Relaxed structures: Ca8Rh

Films of Ca8Rh with (111) faces were cut to different thicknesses. Each has the bulk's composition, and bare surfaces. The in-plane lattice was held at the bulk's, and all atoms relaxed.

Ca8Rh (Fm-3m), relaxed in r2SCAN+SOC:
{"group": "Fm-3m", "cell": {"a": 11.21}, "sites": [["Ca", "8c", 0.25, 0.25, 0.25], ["Ca", "24e", 0, 0, 0.2455], ["Rh", "4a", 0, 0, 0]]}

The (111) surface of Ca8Rh (Fm-3m), 6.4 Å film, relaxed in r2SCAN:
9
Lattice="7.9269 0 0 -3.9635 6.8649 0 0 0 16.1786" pbc="T T F"
Ca 0 0 6.603
Ca 3.963 0.025 6.56
Ca 2.003 3.42 6.56
Ca 5.924 3.42 6.56
Rh 3.963 2.288 8.089
Ca 2.003 1.157 9.618
Ca 5.924 1.157 9.618
Ca 0 4.577 9.576
Ca 3.963 4.552 9.618

The (111) surface of Ca8Rh (Fm-3m), 6.4 Å film, relaxed in PBEsol:
9
Lattice="7.7859 0 0 -3.893 6.7428 0 0 0 16.1786" pbc="T T F"
Ca 0 0 6.649
Ca 3.893 0.015 6.569
Ca 1.96 3.364 6.569
Ca 5.826 3.364 6.569
Rh 3.893 2.248 8.089
Ca 0 4.495 9.53
Ca 1.96 1.131 9.609
Ca 5.826 1.131 9.609
Ca 3.893 4.48 9.609

The (111) surface of Ca8Rh (Fm-3m), 6.4 Å film, relaxed in r2SCAN+SOC:
9
Lattice="7.927 0 0 -3.9635 6.865 0 0 0 16.1786" pbc="T T F"
Ca 0 0 6.608
Ca 3.963 0.025 6.559
Ca 2.004 3.42 6.559
Ca 5.923 3.42 6.559
Rh 3.963 2.288 8.089
Ca 2.004 1.157 9.62
Ca 5.923 1.157 9.62
Ca 0 4.577 9.571
Ca 3.963 4.551 9.62

The (111) surface of Ca8Rh (Fm-3m), 12.7 Å film, relaxed in r2SCAN:
18
Lattice="7.9269 0 0 -3.9635 6.8649 0 0 0 22.5359" pbc="T T F"
Ca 3.963 0.025 6.499
Ca 2.004 3.42 6.499
Ca 5.923 3.42 6.499
Ca 0 0 6.564
Rh 3.963 2.288 7.987
Ca 2.022 1.168 9.634
Ca 5.905 1.168 9.634
Ca 3.963 4.53 9.634
Ca 0 4.577 9.65
Ca 0 2.335 12.902
Ca 3.963 2.288 12.886
Ca -1.941 5.697 12.902
Ca 1.941 5.697 12.902
Rh 0 4.577 14.549
Ca 0 0 15.972
Ca -1.96 3.445 16.037
Ca 1.96 3.445 16.037
Ca 0 6.84 16.037

The (111) surface of Ca8Rh (Fm-3m), 12.7 Å film, relaxed in PBEsol:
18
Lattice="7.7859 0 0 -3.893 6.7428 0 0 0 22.5359" pbc="T T F"
Ca 3.893 0.013 6.57
Ca 1.958 3.365 6.57
Ca 5.828 3.365 6.57
Ca 0 0 6.669
Rh 3.893 2.248 8.048
Ca 1.978 1.142 9.673
Ca 5.808 1.142 9.673
Ca 0 4.495 9.671
Ca 3.893 4.459 9.673
Ca 3.893 2.248 12.865
Ca 0 2.283 12.863
Ca -1.915 5.601 12.863
Ca 1.915 5.601 12.863
Rh 0 4.495 14.488
Ca 0 0 15.866
Ca -1.935 3.378 15.966
Ca 1.935 3.378 15.966
Ca 0 6.73 15.966

The (111) surface of Ca8Rh (Fm-3m), 12.7 Å film, relaxed in r2SCAN+SOC:
18
Lattice="7.927 0 0 -3.9635 6.865 0 0 0 22.5359" pbc="T T F"
Ca 3.963 0.025 6.5
Ca 2.003 3.42 6.5
Ca 5.924 3.42 6.5
Ca 0 0 6.566
Rh 3.963 2.288 7.987
Ca 2.022 1.168 9.635
Ca 5.905 1.168 9.635
Ca 3.963 4.53 9.635
Ca 0 4.577 9.649
Ca 0 2.335 12.901
Ca 3.963 2.288 12.887
Ca -1.941 5.697 12.901
Ca 1.941 5.697 12.901
Rh 0 4.577 14.549
Ca 0 0 15.97
Ca -1.96 3.445 16.036
Ca 1.96 3.445 16.036
Ca 0 6.84 16.036

The (111) surface of Ca8Rh (Fm-3m), 19.1 Å film, relaxed in r2SCAN:
27
Lattice="7.9269 0 0 -3.9635 6.8649 0 0 0 28.8931" pbc="T T F"
Ca 3.963 0.024 6.446
Ca 2.002 3.421 6.446
Ca 5.925 3.421 6.446
Ca 0 0 6.509
Rh 3.963 2.288 7.93
Ca 2.021 1.167 9.578
Ca 5.906 1.167 9.578
Ca 3.963 4.531 9.578
Ca 0 4.577 9.596
Ca 3.963 2.288 12.83
Ca 0 2.329 12.858
Ca -1.946 5.7 12.858
Ca 1.946 5.7 12.858
Rh 0 4.577 14.447
Ca -1.946 3.453 16.035
Ca 1.946 3.453 16.035
Ca 0 6.824 16.035
Ca 0 0 16.063
Ca 1.942 1.121 19.316
Ca 5.985 1.121 19.316
Ca 0 4.577 19.297
Ca 3.963 4.622 19.316
Rh 0 0 20.963
Ca 0 2.265 22.447
Ca 3.963 2.288 22.384
Ca -2.002 5.733 22.447
Ca 2.002 5.733 22.447

The (111) surface of Ca8Rh (Fm-3m), 19.1 Å film, relaxed in PBEsol:
27
Lattice="7.7859 0 0 -3.893 6.7428 0 0 0 28.8931" pbc="T T F"
Ca 3.893 0.012 6.575
Ca 1.957 3.366 6.575
Ca 5.829 3.366 6.575
Ca 0 0 6.673
Rh 3.893 2.248 8.048
Ca 1.977 1.141 9.677
Ca 5.809 1.141 9.677
Ca 0 4.495 9.679
Ca 3.893 4.46 9.677
Ca 3.893 2.248 12.862
Ca 0 2.275 12.878
Ca -1.923 5.605 12.878
Ca 1.923 5.605 12.878
Rh 0 4.495 14.447
Ca 0 0 16.031
Ca -1.923 3.385 16.015
Ca 1.923 3.385 16.015
Ca 0 6.715 16.015
Ca 1.916 1.106 19.217
Ca 5.87 1.106 19.217
Ca 0 4.495 19.214
Ca 3.893 4.53 19.217
Rh 0 0 20.845
Ca 3.893 2.248 22.22
Ca 0 2.236 22.318
Ca -1.957 5.625 22.318
Ca 1.957 5.625 22.318

The (111) surface of Ca8Rh (Fm-3m), 19.1 Å film, relaxed in r2SCAN+SOC:
27
Lattice="7.927 0 0 -3.9635 6.865 0 0 0 28.8931" pbc="T T F"
Ca 3.963 0.023 6.447
Ca 2.002 3.421 6.447
Ca 5.925 3.421 6.447
Ca 0 0 6.509
Rh 3.963 2.288 7.93
Ca 2.021 1.167 9.578
Ca 5.906 1.167 9.578
Ca 3.963 4.531 9.578
Ca 0 4.577 9.597
Ca 3.963 2.288 12.831
Ca 0 2.329 12.858
Ca -1.947 5.701 12.858
Ca 1.947 5.701 12.858
Rh 0 4.577 14.447
Ca -1.947 3.453 16.035
Ca 1.947 3.453 16.035
Ca 0 6.824 16.035
Ca 0 0 16.062
Ca 1.942 1.121 19.315
Ca 5.985 1.121 19.315
Ca 0 4.577 19.296
Ca 3.963 4.622 19.315
Rh 0 0 20.963
Ca 0 2.265 22.446
Ca 3.963 2.288 22.384
Ca -2.002 5.732 22.446
Ca 2.002 5.732 22.446
